Relaxed structures: I-42d AgGaTe2(110) on R-3 BaSnF6(01-12)

2 cells of AgGaTe2(110) on 3 of BaSnF6(01-12), with [1-10] along [2-201]; the film is strained by +2.8% and −3.4% in the plane and +0.1% along its normal. The learned potential PET-MAD placed the film on the substrate, for up to three pairs of terminations. DFT then relaxed up to 6 Å on each side of the interface, with the rest of the substrate held and the rest of the film rigid, and the same atoms of each slab alone.

The interface (20 Ag, 18 Ba, 108 F, 20 Ga, 18 Sn and 40 Te atoms), relaxed in r2SCAN+rVV10:
224
Lattice="4.8797 7.32 0 -9.7594 7.32 0 0 0 56" pbc="T T F"
F -6.445 6.936 7.001
F -1.565 6.936 7.001
F 3.314 6.936 7.001
F 0.232 1.645 7.994
F -4.647 8.965 7.994
F 0.232 8.965 7.994
F -4.201 5.899 8.265
F 0.679 5.899 8.265
F -4.201 13.219 8.265
Sn -5.532 7.311 8.645
Sn -0.653 7.311 8.645
Sn 4.227 7.311 8.645
Ba -3.043 3.636 8.945
Ba 1.837 3.636 8.945
Ba -3.043 10.956 8.945
F -7.046 8.46 9.313
F -2.166 8.46 9.313
F 2.714 8.46 9.313
F -6.557 5.864 9.628
F -1.677 5.864 9.628
F 3.203 5.864 9.628
F -0.685 3.308 10.199
F -5.565 10.628 10.199
F -0.685 10.628 10.199
F 0.084 0.346 10.473
F -4.796 7.666 10.473
F 0.084 7.666 10.473
F -3.935 5.145 11.167
F 0.944 5.145 11.167
F -3.935 12.465 11.167
F -3.341 2.564 11.497
F 1.539 2.564 11.497
F -3.341 9.884 11.497
Ba -7.311 7.314 11.917
Ba -2.431 7.314 11.917
Ba 2.449 7.314 11.917
Sn -0.016 3.664 12.037
Sn -4.896 10.984 12.037
Sn -0.016 10.984 12.037
F -1.595 4.735 12.519
F -6.475 12.055 12.519
F -1.595 12.055 12.519
F -0.954 2.158 12.888
F -5.834 9.478 12.888
F -0.954 9.478 12.888
F -4.951 6.905 13.371
F -0.071 6.905 13.371
F -4.951 14.225 13.371
F -4.203 4.075 13.829
F 0.676 4.075 13.829
F -4.203 11.395 13.829
F -8.2 8.822 14.312
F -3.32 8.822 14.312
F 1.56 8.822 14.312
F -7.577 6.233 14.671
F -2.698 6.233 14.671
F 2.182 6.233 14.671
Ba -1.832 3.66 15.184
Sn -9.151 7.32 15.184
Sn -4.272 7.32 15.184
Sn 0.608 7.32 15.184
Ba -6.712 10.98 15.184
Ba -1.832 10.98 15.184
F -0.966 1.087 15.697
F -5.846 8.407 15.697
F -0.966 8.407 15.697
F -5.223 5.818 16.057
F -0.343 5.818 16.057
F -5.223 13.138 16.057
F 0.54 3.245 16.54
F -4.34 10.565 16.54
F 0.54 10.565 16.54
F -8.472 7.735 16.998
F -3.593 7.735 16.998
F 1.287 7.735 16.998
F -2.71 5.162 17.481
F 2.17 5.162 17.481
F -2.71 12.482 17.481
F -2.087 2.573 17.84
F -6.967 9.893 17.84
F -2.087 9.893 17.84
Sn -3.661 3.66 18.353
Sn 1.219 3.66 18.353
Ba -6.101 7.32 18.353
Ba -1.221 7.32 18.353
Ba 3.659 7.32 18.353
Sn -3.661 10.98 18.353
F -5.235 4.747 18.867
F -0.356 4.747 18.867
F -5.235 12.067 18.867
F 0.267 2.158 19.226
F -4.613 9.478 19.226
F 0.267 9.478 19.226
F -8.609 6.905 19.709
F -3.729 6.905 19.709
F 1.15 6.905 19.709
F -2.982 4.075 20.167
F 1.898 4.075 20.167
F -2.982 11.395 20.167
F -6.972 8.788 20.686
F -2.103 8.797 20.692
F 2.765 8.84 20.695
F -6.341 6.21 21.029
F -1.49 6.204 21.023
F 3.419 6.263 20.956
Sn -7.924 7.28 21.52
Sn -3.05 7.282 21.526
Sn 1.84 7.305 21.503
Ba -0.523 3.632 21.603
Ba -5.515 10.954 21.571
Ba -0.605 10.952 21.552
F 0.277 1.034 22.046
F -4.579 8.402 22.088
F 0.271 8.395 22.055
F 0.853 5.829 22.344
F -4.056 5.83 22.414
F -3.949 13.081 22.366
F -3.218 3.265 23.003
F 1.834 3.274 23.024
F -2.921 10.559 23.006
F -2.344 7.647 23.346
F 2.484 7.647 23.333
F -7.227 7.608 23.352
F -6.311 12.447 23.53
F -1.444 5.07 23.857
F -0.856 2.502 24.054
F -5.66 9.979 24.24
F -6.319 5.107 24.402
Ba -4.937 7.344 24.644
Ba 0.01 7.255 24.627
Ba 4.759 7.255 24.638
F -0.838 9.855 24.604
Sn -2.376 3.56 24.771
Sn 2.555 3.844 24.856
Sn -2.517 10.849 24.92
F 0.865 4.846 25.076
F -4.012 12.084 25.133
F -3.643 4.957 25.301
F 1.812 9.142 25.39
F -3.292 9.14 25.495
F -8.126 9.481 25.453
F 3.163 5.489 25.929
F -1.269 3.709 26.456
F -2.326 11.135 26.924
Te -5.969 10.227 27.567
Te 0.655 10.46 28.015
Te -8.755 6.63 28.097
Te -1.617 6.588 28.076
Ga -3.776 11.334 28.314
Ga -1.879 3.959 28.375
Ag -6.392 7.862 28.717
Ag 0.742 7.906 28.775
Ag -7.173 10.951 29.939
Te -0.133 2.909 30.064
Ga -0.168 0.261 30.265
Ga -2.598 7.569 30.31
Te 2.347 6.461 30.398
Te -2.715 10.205 30.411
Te -4.981 6.506 30.548
Ag -0.084 11.028 30.564
Te -8.706 6.691 32.446
Ag -1.174 3.868 32.454
Te -1.358 6.63 32.459
Ga 1.127 7.404 32.565
Ga -6.227 7.502 32.622
Te -6.394 10.136 32.573
Te 1.17 10.053 32.744
Ag -3.902 11.286 32.703
Te -5.066 6.44 34.727
Te 2.253 6.44 34.727
Ag -0.09 0.176 34.825
Ga -5.01 3.794 34.794
Ga 2.309 3.794 34.794
Ag -2.53 7.496 34.825
Te -0.145 2.929 34.887
Te -2.585 10.249 34.887
Te -3.803 2.921 36.968
Ag -6.192 7.488 37.023
Ag 1.127 7.488 37.023
Te -6.243 10.242 36.968
Ga -1.352 3.796 37.063
Te -1.413 6.443 37.126
Ga -3.792 11.117 37.063
Te -3.853 13.763 37.126
Te -0.187 2.78 39.199
Te -2.627 10.1 39.199
Ga -0.13 0.134 39.266
Ag -4.97 3.836 39.297
Ag 2.349 3.836 39.297
Ga -2.57 7.454 39.266
Te -5.025 6.589 39.359
Te 2.295 6.589 39.359
Te -8.683 6.582 41.44
Te -1.363 6.582 41.44
Ag -1.313 3.828 41.495
Ga -6.232 7.457 41.535
Ga 1.088 7.457 41.535
Ag -3.753 11.148 41.495
Te -6.293 10.103 41.598
Te 1.027 10.103 41.598
Ga -5.01 3.794 43.738
Ga 2.309 3.794 43.738
Te -5.066 6.44 43.671
Te 2.253 6.44 43.671
Ag -0.09 0.176 43.769
Te -0.145 2.929 43.831
Ag -2.53 7.496 43.769
Te -2.585 10.249 43.831
Te -3.774 2.844 45.85
Te -6.214 10.164 45.85
Ga -1.38 3.876 45.98
Ga -3.82 11.195 45.98
Te -8.602 6.529 46.053
Te -1.282 6.529 46.053
Ag -5.842 7.333 46.223
Ag 1.478 7.333 46.223
Ag -5.269 4.324 47.568
Ag 2.051 4.324 47.568
Ga -3.068 7.685 47.565
Ga 4.252 7.685 47.565
Te -0.314 2.891 48.152
Te -2.754 10.211 48.152
Te -5.023 6.707 48.798
Te 2.296 6.707 48.798

The strained slab of I-42d AgGaTe2(110) alone (20 Ag, 20 Ga and 40 Te atoms), relaxed in r2SCAN+rVV10:
80
Lattice="4.8797 7.32 0 -9.7594 7.32 0 0 0 34.56" pbc="T T F"
Te -3.688 2.887 6.664
Te -6.127 10.204 6.664
Te -1.442 6.423 7.288
Te -3.883 13.742 7.288
Ga -1.754 3.894 7.893
Ag -6.432 7.839 7.888
Ag 0.887 7.842 7.889
Ga -4.195 11.213 7.893
Ag -4.544 3.536 9.194
Ag -6.982 10.858 9.192
Te 0.031 2.763 9.409
Te -2.41 10.083 9.41
Ga -0.068 0.104 9.456
Ga -2.509 7.424 9.457
Te -4.904 6.382 9.592
Te 2.416 6.383 9.591
Te -8.607 6.503 11.623
Te -1.287 6.502 11.624
Ag -1.222 3.747 11.687
Ga -6.131 7.309 11.724
Ga 1.188 7.308 11.724
Ag -3.662 11.068 11.688
Te -6.203 9.967 11.751
Te 1.117 9.966 11.752
Ga 2.408 3.677 13.928
Te -4.968 6.323 13.861
Te 2.351 6.323 13.861
Ga -0.032 10.997 13.928
Ag 0.008 0.059 13.959
Te -0.047 2.812 14.02
Ag -2.432 7.379 13.959
Te -2.487 10.132 14.02
Te -3.705 2.804 16.101
Te -6.145 10.124 16.101
Ga -1.254 3.679 16.196
Ag -6.094 7.371 16.156
Ag 1.225 7.371 16.156
Ga -3.694 10.999 16.196
Te -1.315 6.326 16.26
Te -3.755 13.646 16.26
Te -0.089 2.663 18.333
Te -2.528 9.983 18.333
Ag -4.872 3.719 18.431
Ag 2.448 3.719 18.431
Ga -2.472 7.337 18.4
Ga 4.848 7.337 18.4
Te -4.927 6.472 18.492
Te 2.393 6.472 18.492
Ag -1.214 3.711 20.628
Te -8.585 6.464 20.573
Te -1.265 6.464 20.573
Ag -3.654 11.031 20.628
Ga -6.134 7.339 20.668
Ga 1.186 7.339 20.668
Te -6.195 9.986 20.732
Te 1.125 9.986 20.732
Te -4.968 6.323 22.805
Te 2.351 6.323 22.805
Ag 0.008 0.059 22.902
Ga 2.408 3.677 22.872
Ag -2.432 7.379 22.902
Ga -0.032 10.997 22.872
Te -0.047 2.812 22.964
Te -2.487 10.132 22.964
Te -6.115 10.047 24.983
Te 1.204 10.047 24.983
Ga -1.282 3.758 25.113
Ga -3.722 11.078 25.113
Te -8.503 6.412 25.186
Te -1.184 6.412 25.186
Ag -5.744 7.216 25.356
Ag 1.576 7.216 25.356
Ag -5.171 4.207 26.701
Ag 2.149 4.207 26.701
Ga -2.969 7.568 26.698
Ga 4.35 7.567 26.698
Te -0.216 2.774 27.285
Te -2.656 10.094 27.285
Te -4.925 6.59 27.932
Te 2.394 6.59 27.932
